Relaxed point defects in Sc6Al4B9 (P-3m1)

Each is one defect in a periodic cell, named by the atoms that it adds and removes. Nearby atoms may have rearranged, and its site needn't be the most stable one. Unless it was free, the lattice is the bulk crystal's, which may come from another functional.

One Al vacancy (Al23B54Sc36), relaxed in r2SCAN:
113
Lattice="0 0 -18.0479 8.1992 4.7338 -18.0479 8.1992 -4.7338 18.0479" pbc="T T T"
Sc 8.199 4.677 -30.743
Sc 5.466 3.156 -28.434
Al 8.199 3.168 -28.207
Sc 5.466 3.156 -23.365
Sc 8.199 4.727 -23.383
Al 8.199 1.572 -22.919
B 4.576 1.578 -21.551
B 11.823 1.578 -21.551
B 7.278 3.174 -21.551
B 9.12 3.174 -21.551
B 6.355 1.577 -21.549
B 10.043 1.577 -21.549
Sc 8.199 1.575 -19.781
Sc 5.466 3.156 -19.784
B 1.82 0.001 -18.019
B 3.645 0.001 -18.02
B 7.289 -0.003 -18.006
B 9.109 -0.003 -18.006
B 12.753 0.001 -18.02
B 14.578 0.001 -18.019
B 4.555 1.577 -18.02
B 6.377 1.576 -18.019
B 10.021 1.576 -18.019
B 11.843 1.577 -18.02
B 7.289 3.157 -18.02
B 9.109 3.157 -18.02
Sc 8.199 1.569 -16.255
Sc 5.466 3.156 -16.266
Sc 5.474 -0.004 -16.246
Sc 10.925 -0.004 -16.246
B 1.811 0.019 -14.511
B 3.652 0.014 -14.523
B 12.746 0.014 -14.523
B 14.588 0.019 -14.511
B 4.548 1.564 -14.523
B 6.388 1.559 -14.511
B 10.011 1.559 -14.511
B 11.851 1.564 -14.523
B 7.304 3.156 -14.523
B 9.094 3.156 -14.523
B 7.287 0.001 -14.385
B 9.111 0.001 -14.385
Al 5.466 3.156 -13.155
Sc 5.417 0.028 -12.695
Sc 10.981 0.028 -12.695
Sc 2.785 1.548 -12.719
Sc 13.613 1.548 -12.719
Sc 8.199 1.638 -12.719
Sc 2.733 -1.578 -10.386
Al 5.579 -1.58 -10.221
Al 10.82 -1.58 -10.221
Al 6.891 0.693 -10.221
Al 9.507 0.693 -10.221
Al 4.11 0.783 -10.159
Al 12.288 0.783 -10.159
Al 1.366 -0.773 -7.892
Al 4.114 -0.797 -7.892
Al 6.844 -0.795 -7.91
Al 9.555 -0.795 -7.91
Al 12.284 -0.797 -7.892
Al 15.032 -0.773 -7.892
Al 5.48 1.569 -7.892
Al 10.918 1.569 -7.892
Sc 2.757 1.564 -7.658
Sc 8.199 1.606 -7.658
Sc 13.641 1.564 -7.658
Sc 2.733 -1.578 -5.317
Sc 8.199 -1.578 -5.347
Sc 5.46 0.004 -5.335
Sc 10.938 0.004 -5.335
Al 5.471 -3.153 -4.871
Al 10.927 -3.153 -4.871
B 7.311 -3.155 -3.503
B 9.088 -3.155 -3.503
B 4.545 -1.558 -3.501
B 6.389 -1.559 -3.503
B 10.009 -1.559 -3.503
B 11.853 -1.558 -3.501
B 1.81 -0.019 -3.501
B 3.655 -0.018 -3.503
B 7.277 -0.02 -3.503
B 9.121 -0.02 -3.503
B 12.744 -0.018 -3.503
B 14.588 -0.019 -3.501
Sc 5.469 -3.154 -1.733
Sc 10.929 -3.154 -1.733
Sc 2.733 -1.578 -1.736
Sc 8.199 -1.578 -1.734
Sc 0 0.001 -1.739
Sc 5.467 0 -1.739
Sc 10.932 0 -1.739
B 7.29 -3.154 0.042
B 9.108 -3.154 0.042
B 4.557 -1.577 0.029
B 6.38 -1.577 0.042
B 10.018 -1.577 0.042
B 11.841 -1.577 0.029
Sc 8.199 -4.725 1.802
Sc 5.474 -3.152 1.793
Sc 10.925 -3.152 1.793
Sc 2.733 -1.578 1.782
Sc 8.199 -1.578 1.835
B 4.577 -1.577 3.537
B 11.821 -1.577 3.537
B 7.288 -3.157 3.663
B 9.11 -3.157 3.663
B 6.376 -1.577 3.663
B 10.022 -1.577 3.663
Al 2.733 -1.578 4.893
Sc 8.199 -1.578 5.521
Al 6.887 -3.846 7.827
Al 9.511 -3.846 7.827
Al 8.199 -3.143 10.138
